Relaxed crystal structures

Ce5Zr3O16 (C222), relaxed in r2SCAN:
{"group": "C222", "cell": {"a": 10.624, "b": 10.742, "c": 5.369}, "sites": [["Ce", "2a", 0, 0, 0], ["Ce", "4f", 0.2576, 0, 0.5], ["Ce", "4k", 0.25, 0.25, 0.9909], ["Zr", "2b", 0, 0.5, 0], ["Zr", "4h", 0, 0.2441, 0.5], ["O", "8l", 0.1128, 0.3602, 0.7082], ["O", "8l", 0.1179, 0.1421, 0.2714], ["O", "8l", 0.1283, 0.3944, 0.2018], ["O", "8l", 0.1305, 0.1144, 0.7614]]}
